Relaxed structures: amorphous In79Sn15Si6 oxide

A learned potential made each cell by melting and quenching, and DFT then relaxed it at 0 K.

A cell of the glass, with its volume free (In30O61Si2Sn6), relaxed in r2SCAN+rVV10:
99
Lattice="10.88 0 0 0 10.88 0 0 0 10.88" pbc="T T T"
O 7.756 4.862 0.128
In 1.337 8.507 0.082
In 10.574 0.857 0.22
O 5.227 8.298 0.432
O 7.903 7.764 0.484
O 4.769 5.431 0.727
In 2.49 2.566 1.024
In 4.378 10.224 0.951
O 9.04 2.199 1.222
O 1.985 6.852 1.345
O 9.146 10.409 1.286
In 7.385 0.803 1.376
O 10.567 8.134 1.464
In 0.487 5.395 1.604
O 6.325 2.698 1.662
O 2.41 9.603 1.713
O 0.858 1.412 2.046
O 3.764 1.173 2.061
In 7.849 4.245 2.124
Sn 6.616 7.97 2.125
O 2.177 4.21 2.217
Si 9.621 9.203 2.249
O 6.164 10.088 2.15
In 3.721 5.808 2.433
O 9.875 4.372 2.532
O 7.442 6.153 3.086
O 4.958 7.549 3.143
In 1.376 8.121 3.075
O 8.341 8.621 3.139
In 10.353 2.444 3.232
In 2.229 0.297 3.272
In 4.882 2.483 3.362
O 4.97 4.5 3.517
O 10.548 9.679 3.536
O 0.061 6.554 3.688
O 8.85 1.139 4.119
O 7.752 3.497 4.107
O 2.685 6.686 4.068
In 9.046 6.732 4.465
O 2.224 9.408 4.505
O 6.293 1.457 4.551
O 3.61 1.464 4.812
In 6.423 5.212 4.822
O 1.027 1.02 4.908
Si 7.746 2.099 4.916
O 0.2 3.533 4.868
In 1.316 5.346 4.918
In 8.934 10.078 5.065
In 4.136 7.76 5.151
O 2.83 4.126 5.589
O 6.038 7.096 5.811
In 5.155 0.328 5.862
O 8.342 5.34 5.888
O 8.889 8.159 5.957
O 6.975 10.053 5.978
Sn 2.013 2.382 6.112
Sn 1.334 10.253 6.089
O 4.098 9.506 6.233
O 8.147 2.235 6.483
In 9.783 3.93 6.54
O 5.733 4.192 6.481
O 10.314 10.461 6.629
O 0.353 5.824 6.714
O 3.236 6.831 6.918
Sn 7.132 8.274 7.05
O 2.449 0.574 7.286
In 3.924 4.834 7.321
O 0.442 2.798 7.387
O 1.423 8.854 7.513
O 5.342 0.896 7.854
O 3.065 2.97 7.893
In 7.114 4.859 7.883
Sn 1.457 6.865 8.013
In 3.626 9.237 8.207
O 8.12 9.676 8.442
In 7.394 1.007 8.511
O 9.144 4.535 8.482
O 7.694 6.886 8.471
O 5.554 8.433 8.503
In 10.219 9.498 8.472
Sn 3.687 1.41 8.903
O 5.269 5.217 8.963
O 2.325 5.329 8.975
In 1.048 3.757 9.089
O 6.963 2.981 9.2
O 10.758 7.505 9.296
O 9.301 1.321 9.431
O 2.758 7.851 9.542
O 3.548 10.565 9.878
In 9.071 6.336 9.978
In 4.457 6.757 10.053
In 6.886 9.026 10.058
O 0.446 10.127 10.075
In 8.919 3.254 10.157
O 1.297 2.104 10.285
O 6.541 0.184 10.427
O 4.066 2.551 10.498
O 10.635 4.786 10.59
In 5.711 3.822 10.671

A cell of the glass, with its volume free (In30O61Si2Sn6), relaxed in r2SCAN+rVV10:
99
Lattice="10.8949 0 0 0 10.8949 0 0 0 10.8949" pbc="T T T"
In 0.816 6.858 0.082
O 6.87 8.446 0.262
O 5.369 0.831 0.377
In 4.151 5.128 0.363
In 6.402 2.747 0.742
O 3.941 9.197 0.682
In 1.075 3.314 0.801
O 10.588 5.163 0.801
Si 8.956 5.469 0.812
O 8.1 4.176 1.325
O 2.376 4.868 1.326
Sn 3.654 0.239 1.444
O 0.447 10.539 1.457
In 9.465 0.488 1.737
O 8.794 6.742 1.793
O 10.455 2.445 1.924
O 2.362 1.895 2.047
O 1.622 7.657 1.975
O 7.617 1.527 2.109
O 5.116 3.996 2.159
O 5.745 6.644 2.182
Sn 7.29 7.958 2.157
In 4.134 8.155 2.516
O 8.6 9.487 2.755
O 5.935 9.281 2.943
O 4.743 0.955 3.009
In 8.651 3.241 3.148
In 1.956 5.859 3.079
In 0.881 9.383 3.077
O 2.951 9.903 3.101
In 3.769 2.797 3.351
In 6.652 0.29 3.643
In 0.918 1.921 3.721
O 10.475 0.335 3.827
Sn 5.568 5.308 3.752
O 3.789 6.508 3.873
O 1.916 3.902 3.974
O 7.528 4.78 4.143
Si 8.857 8.933 4.321
O 8.045 7.531 4.409
O 10.436 8.67 4.474
O 7.768 1.909 4.597
O 10.153 2.998 4.628
O 0.721 6.367 4.575
O 4.925 3.66 4.926
O 2.784 1.632 4.981
In 3.772 10.615 5.006
O 8.143 10.029 5.291
In 0.346 4.537 5.388
O 5.91 6.314 5.496
O 5.649 0.592 5.569
In 9.35 0.935 5.611
O 1.928 9.706 5.662
Sn 7.839 5.954 5.836
In 0.76 7.826 6.016
O 4.825 9.046 5.958
In 6.592 2.493 6.194
O 9.746 5.591 6.339
In 3.438 3.114 6.456
In 4.322 7.081 6.525
O 0.259 1.295 6.551
O 1.498 3.922 7.014
O 2.336 6.996 6.988
In 6.376 10.061 7.043
O 7.308 4.338 7.149
O 10.597 9.224 7.186
O 7.91 1.037 7.251
Sn 1.248 10.591 7.32
O 5.046 2.386 7.638
O 4.031 4.928 7.594
O 8.127 6.91 7.748
O 2.52 1.353 7.856
Sn 0.808 2.451 8.275
In 9.335 5.136 8.4
O 5.127 7.667 8.384
O 9.872 3.176 8.53
In 2.152 5.511 8.462
In 5.765 4.112 8.709
In 9.534 8.342 8.692
O 7.637 9.337 8.652
O 2.022 9.45 8.795
O 0.183 6.284 8.886
O 5.124 10.439 8.859
O 0.028 0.695 9.063
In 8.725 1.53 9.097
In 4.138 1.379 9.351
In 6.831 7.2 9.461
In 3.781 8.669 9.536
O 7.164 2.754 9.715
O 1.62 3.586 9.719
O 5.842 5.557 10.221
O 8.536 5.926 10.187
O 2.839 6.683 10.168
O 4.527 3.237 10.366
O 10.579 8.553 10.45
In 0.92 10.267 10.416
In 6.694 10.34 10.374
O 2.646 0.597 10.648
O 8.609 0.236 10.713

A cell of the glass, with its volume free (In30O61Si3Sn5), relaxed in r2SCAN+rVV10:
99
Lattice="10.9478 0 0 0 10.9478 0 0 0 10.9478" pbc="T T T"
O 2.808 10.524 0.028
O 10.634 5.905 0.062
O 8.858 1.018 0.185
Sn 1.397 4.805 0.257
O 5.699 7.281 0.517
O 1.481 8.032 0.542
O 6.171 9.949 0.658
Sn 10.377 7.906 0.792
O 5.706 1.603 0.991
O 3.289 4.927 1.027
O 2.486 2.117 1.204
In 4.452 3.226 1.162
In 7.281 5.91 1.152
O 8.589 4.118 1.281
In 7.445 0.577 1.623
In 2.079 9.614 1.864
O 5.954 4.473 1.952
O 9.148 6.93 2.016
O 1.002 5.368 2.145
In 5.61 8.746 2.259
O 0.081 9.188 2.278
In 9.932 5.051 2.512
Si 1.927 1.831 2.716
O 0.332 2.016 2.731
O 6.793 7.235 2.931
O 3.671 8.902 2.976
O 8.216 10.136 3.008
O 2.357 0.316 3.186
O 7.988 1.98 3.42
O 5.827 10.839 3.408
O 2.877 2.869 3.557
In 6.873 3.694 3.622
In 2.037 4.809 3.836
In 10.048 9.586 4.006
O 8.198 5.384 4.149
O 3.478 6.261 4.209
O 10.802 4.366 4.253
Si 7.681 6.966 4.263
In 4.056 10.594 4.335
In 10.199 2.155 4.491
Sn 7.466 0.286 4.643
O 5.176 3.89 4.741
O 8.908 7.933 4.796
In 2.469 7.788 5.121
O 9.431 0.283 5.15
O 0.882 9.343 5.256
O 6.601 7.141 5.479
In 3.643 2.857 5.716
In 5.072 5.726 5.7
O 0.876 1.656 5.762
O 2.128 4.218 5.825
O 3.781 9.198 5.823
O 3.864 0.879 6.016
O 6.846 1.671 6.029
In 10.102 5.314 5.969
O 0.885 6.697 6.121
O 6.705 9.956 6.051
O 9.416 3.271 6.176
In 1.954 0.138 6.654
In 7.826 8.409 6.844
O 6.596 4.767 6.933
O 3.736 6.692 6.998
In 0.069 8.398 7.087
O 9.093 6.677 7.266
In 7.75 3.032 7.392
In 6.075 0.414 7.527
In 0.101 2.571 7.527
In 2.197 5.346 7.544
O 3.92 3.741 7.667
O 9.427 9.575 7.683
In 4.3 8.595 7.769
O 1.962 9.357 7.78
O 0.169 4.666 7.861
O 1.73 1.527 8.281
O 6.298 7.832 8.3
O 9.42 1.695 8.598
O 6.077 2.341 8.615
O 4.548 10.554 8.613
In 6.879 5.746 8.659
Si 4.784 3.303 8.954
O 8.486 4.251 9.056
In 9.912 5.974 9.093
O 0.274 7.72 9.077
O 7.316 10.486 9.1
Sn 9.323 10.741 9.456
O 2.351 5.486 9.596
O 5.313 4.698 9.735
O 3.563 8.104 9.667
Sn 1.745 9.02 9.744
O 3.92 2.428 10.05
O 0.365 10.603 10.011
O 7.991 6.646 10.18
In 7.034 8.617 10.189
In 1.685 1.401 10.317
In 4.811 0.323 10.544
In 9.214 2.963 10.562
O 0.418 3.157 10.565
In 4.056 6.317 10.586
O 9.074 9.092 10.772

A cell of the glass, with its volume free (In30O61Si2Sn6), relaxed in r2SCAN+rVV10:
99
Lattice="11.0919 0 0 0 11.0919 0 0 0 11.0919" pbc="T T T"
O 4.905 0.489 0.098
In 10.188 7.757 0.125
In 0.864 10.597 0.566
O 7.952 4.774 0.73
In 3.984 9.982 1.117
O 10.084 3.461 1.379
O 0.572 8.634 1.434
Sn 5.127 1.836 1.505
O 8.445 9.422 1.521
O 5.832 3.684 1.614
O 5.728 6.388 1.58
O 3.304 2.925 1.669
O 2.418 0.248 1.808
O 7.09 1.361 1.856
O 1.506 5.536 1.881
In 7.737 6.657 1.864
In 4.075 4.897 2.012
O 9.782 6.942 2.117
In 8.016 3.18 2.284
O 10.682 10.973 2.405
O 3.449 8.587 2.478
In 10.583 5.047 2.7
In 1.879 7.385 2.762
In 7.555 10.711 2.891
O 5.613 9.943 2.953
In 10.13 8.892 3.069
Sn 2.577 1.749 3.212
O 4.572 1.313 3.412
O 0.565 2.228 3.396
O 8.487 4.829 3.433
In 5.136 7.755 3.35
Si 10.554 1.003 3.531
O 3.675 6.15 3.596
O 9.02 1.62 3.692
O 7.124 7.481 3.716
O 0.722 8.231 4.223
O 8.776 9.904 4.329
O 2.752 3.325 4.539
O 0.393 5.302 4.506
In 4.478 10.649 4.632
O 2.49 0.252 4.855
In 7.639 5.974 5.018
O 10.815 0.461 5.071
In 0.822 3.404 5.321
O 9.434 7.26 5.32
O 5.807 4.9 5.433
In 3.761 5.023 5.386
O 4.5 8.582 5.373
Sn 0.298 6.946 5.769
In 8.938 1.564 5.884
O 9.935 3.313 5.882
O 2.26 6.306 6.208
In 8.635 9.006 6.211
Sn 1.134 10.648 6.221
O 5.853 10.507 6.299
O 6.784 7.995 6.674
Si 5.449 8.928 6.684
O 0.297 8.837 6.786
O 7.866 5.497 6.986
O 8.554 11.022 7.038
O 7.42 2.522 7.077
O 1.353 3.064 7.299
O 3.951 4.324 7.479
In 6.163 4.277 7.486
O 11.033 5.862 7.484
O 2.499 10.069 7.543
In 9.532 4.386 7.582
O 0.109 0.53 7.709
In 1.917 5.108 7.903
In 6.759 0.725 7.954
O 4.804 1.167 8.166
O 4.827 8.928 8.21
O 8.944 8.638 8.261
In 7.79 6.988 8.601
In 1.416 8.653 8.674
In 9.708 10.598 8.934
Sn 0.771 2 9.009
In 3.843 2.853 9.053
O 5.894 6.268 9.121
In 3.778 10.762 9.09
O 10.203 3.132 9.198
O 2.329 6.864 9.238
O 8.434 5.042 9.29
O 5.776 3.452 9.495
O 2.533 1.319 9.602
O 1.923 3.861 9.674
O 7.747 11.01 9.668
In 4.331 7.471 9.812
O 10.991 9.219 9.972
O 10.909 0.776 10.379
O 2.709 9.507 10.416
Sn 9.587 4.314 10.711
O 10.868 5.857 10.654
In 6.097 5.008 10.831
O 8.128 7.516 10.775
In 1.812 5.48 10.933
In 7.242 9.46 10.897
O 3.888 5.592 11.077
O 5.327 8.807 11.052

A cell of the glass, with its volume free (In30O61Si2Sn6), relaxed in r2SCAN+rVV10:
99
Lattice="10.9614 0 0 0 10.9614 0 0 0 10.9614" pbc="T T T"
O 0.346 0.04 0.204
In 6.618 5.95 0.269
In 3.991 8.122 0.321
In 3.637 3.692 0.38
In 9.867 9.477 0.544
In 0.961 6.21 0.561
O 2.748 1.746 0.666
O 8.551 0.048 0.82
O 10.177 2.481 1.022
O 1.889 4.517 1.208
O 0.374 8.171 1.409
O 10.063 5.715 1.482
In 0.898 1.388 1.741
O 7.337 4.579 1.709
In 4.127 0.409 1.804
O 6.035 7.346 1.762
O 5.547 1.943 1.873
O 8.651 8.2 1.876
In 9.276 3.907 2.173
O 4.47 4.625 2.178
O 3.317 7.596 2.175
In 7.32 0.745 2.275
O 5.822 10.197 2.282
O 2.321 10.58 2.272
Sn 6.024 3.609 2.928
Sn 10.108 7.184 2.871
Sn 7.037 8.749 2.942
In 1.808 8.741 3.083
O 7.839 2.546 3.342
In 1.815 4.648 3.277
In 4.772 6.541 3.26
O 2.352 2.619 3.523
O 1.023 6.588 3.512
O 8.218 10.314 3.62
O 10.714 3.989 3.721
O 0.432 0.915 3.755
O 10.76 8.794 4.119
O 6.075 5.133 4.417
O 8.999 6.738 4.516
O 6.035 7.912 4.468
Si 1.69 1.594 4.614
O 3.35 5.533 4.61
In 9.96 10.646 4.738
O 5.443 2.634 4.768
O 2.71 8.617 4.975
O 2.845 0.605 5.221
In 7.512 2.402 5.468
Sn 10.522 3.981 5.686
O 6.435 10.72 5.69
O 0.962 2.473 5.82
O 8.551 4.148 5.837
In 7.47 5.974 5.823
O 9.18 1.254 5.937
In 4.563 4.276 5.899
Sn 2.51 6.851 5.941
In 10.257 7.721 5.963
In 4.79 1.046 6.084
O 0.8 5.492 6.108
In 5.589 8.944 6.332
O 0.427 10.627 6.327
In 2.336 9.898 6.728
O 8.897 9.125 6.785
O 3.648 2.695 6.971
O 4.015 7.766 7.025
O 1.089 7.857 7.028
O 6.652 7.334 7.219
O 6.598 1.837 7.298
O 3.202 5.425 7.312
O 9.179 6.465 7.349
In 7.973 0.067 7.356
O 6.006 4.703 7.381
In 10.959 1.349 7.469
O 4.329 10.493 7.477
O 10.614 3.612 7.758
In 1.38 4.837 8.146
In 4.938 6.31 8.342
Sn 8.192 8.023 8.449
O 1.869 1.394 8.491
Si 3.133 2.418 8.488
O 6.946 9.645 8.617
O 9.473 0.723 8.702
O 1.953 9.677 8.792
In 9.299 5.041 8.931
In 6.315 3.086 9.035
In 0.806 8.045 9.106
O 4.362 1.819 9.341
O 2.637 3.72 9.342
In 5.44 10.885 9.38
O 0.2 5.898 9.488
O 9.814 8.61 9.594
O 8.262 3.55 9.78
O 7.978 6.476 9.763
O 5.383 7.334 10.039
O 6.808 1.306 10.097
In 2.173 0.124 10.223
O 5.275 4.523 10.245
O 2.345 7.217 10.313
In 8.914 1.622 10.453
O 4.085 10.212 10.857

A cell of the glass, with its volume free (In30O61Si3Sn5), relaxed in r2SCAN+rVV10:
99
Lattice="10.7706 0 0 0 10.7706 0 0 0 10.7706" pbc="T T T"
Sn 1.253 4.015 0.009
O 2.549 5.64 0.056
In 1.046 9.705 0.116
In 5.009 9.921 0.111
O 3.008 10.596 0.113
Sn 8.505 2.382 0.23
O 4.638 7.68 0.465
In 8.488 10.139 0.524
In 6.173 6.064 0.63
O 6.685 1.461 0.686
O 7.914 4.215 0.93
In 10.126 7.142 1.318
O 1.351 8.132 1.646
O 9.002 1.122 1.733
O 4.325 2.746 1.65
In 2.828 1.107 1.837
O 1.513 2.949 1.756
In 3.081 6.8 1.818
O 0.833 0.199 1.981
O 7.186 9.555 2.033
O 4.773 10.725 2.082
O 7.196 6.517 2.364
O 4.915 5.136 2.6
In 6.691 0.949 2.712
O 9.559 8.64 2.738
O 9.958 5.679 2.768
Si 4.967 3.533 2.929
O 1.856 5.669 2.946
In 8.248 4.542 2.998
O 6.471 3.043 3.263
O 4.373 7.728 3.289
Si 8.114 9.105 3.307
In 1.062 9.382 3.319
In 10.257 1.295 3.455
In 2.123 3.81 3.663
O 2.761 0.054 3.91
Sn 5.971 6.623 3.947
In 4.495 9.671 3.948
O 8.944 2.812 4.05
O 8.394 10.608 4.012
O 4.047 3.038 4.213
In 0.359 6.21 4.414
O 7.083 8.429 4.414
O 5.803 0.415 4.633
O 0.985 2.393 4.648
O 1.596 7.959 4.71
O 7.449 5.402 4.843
O 0.152 10.517 4.85
O 9.67 7.601 5.298
O 1.949 5.008 5.513
O 4.893 5.975 5.464
In 1.914 0.794 5.717
O 9.981 4.878 5.786
In 5.095 1.987 5.884
In 3.05 6.876 5.914
In 7.55 10.315 5.87
In 8.461 3.162 6.044
O 4.208 8.761 5.971
Sn 8.605 6.296 6.332
In 0.186 8.891 6.337
O 7.158 1.596 6.63
In 0.728 3.672 6.628
O 3.926 0.411 6.88
O 10.02 2.271 7.072
O 1.305 7.278 7.13
O 2.301 2.373 7.239
O 7.004 7.245 7.181
Si 4.6 9.694 7.241
O 5.017 3.506 7.259
In 5.835 5.451 7.34
O 1.238 10.432 7.347
O 9.054 9.719 7.365
O 6.209 9.977 7.385
O 7.874 4.683 7.466
O 3.826 6.088 7.858
In 10.279 0.616 8.234
O 9.516 6.782 8.169
In 3.277 4.065 8.268
O 1.206 4.691 8.56
In 6.852 0.933 8.694
O 4.136 9.151 8.694
In 7.971 8.267 8.777
In 2.752 0.929 8.939
Sn 0.611 6.629 8.867
O 4.902 1.107 9.439
O 7.315 2.982 9.424
In 8.634 4.896 9.547
In 3.561 7.246 9.521
O 8.748 0.747 9.67
O 1.666 8.088 9.674
O 0.825 0.703 9.789
O 5.259 4.914 9.894
O 2.861 2.916 9.966
O 6.882 9.656 9.959
O 7.679 6.669 10.129
O 10.146 3.291 10.2
In 5.299 2.907 10.509
O 10.554 5.789 10.546
O 9.828 8.744 10.599
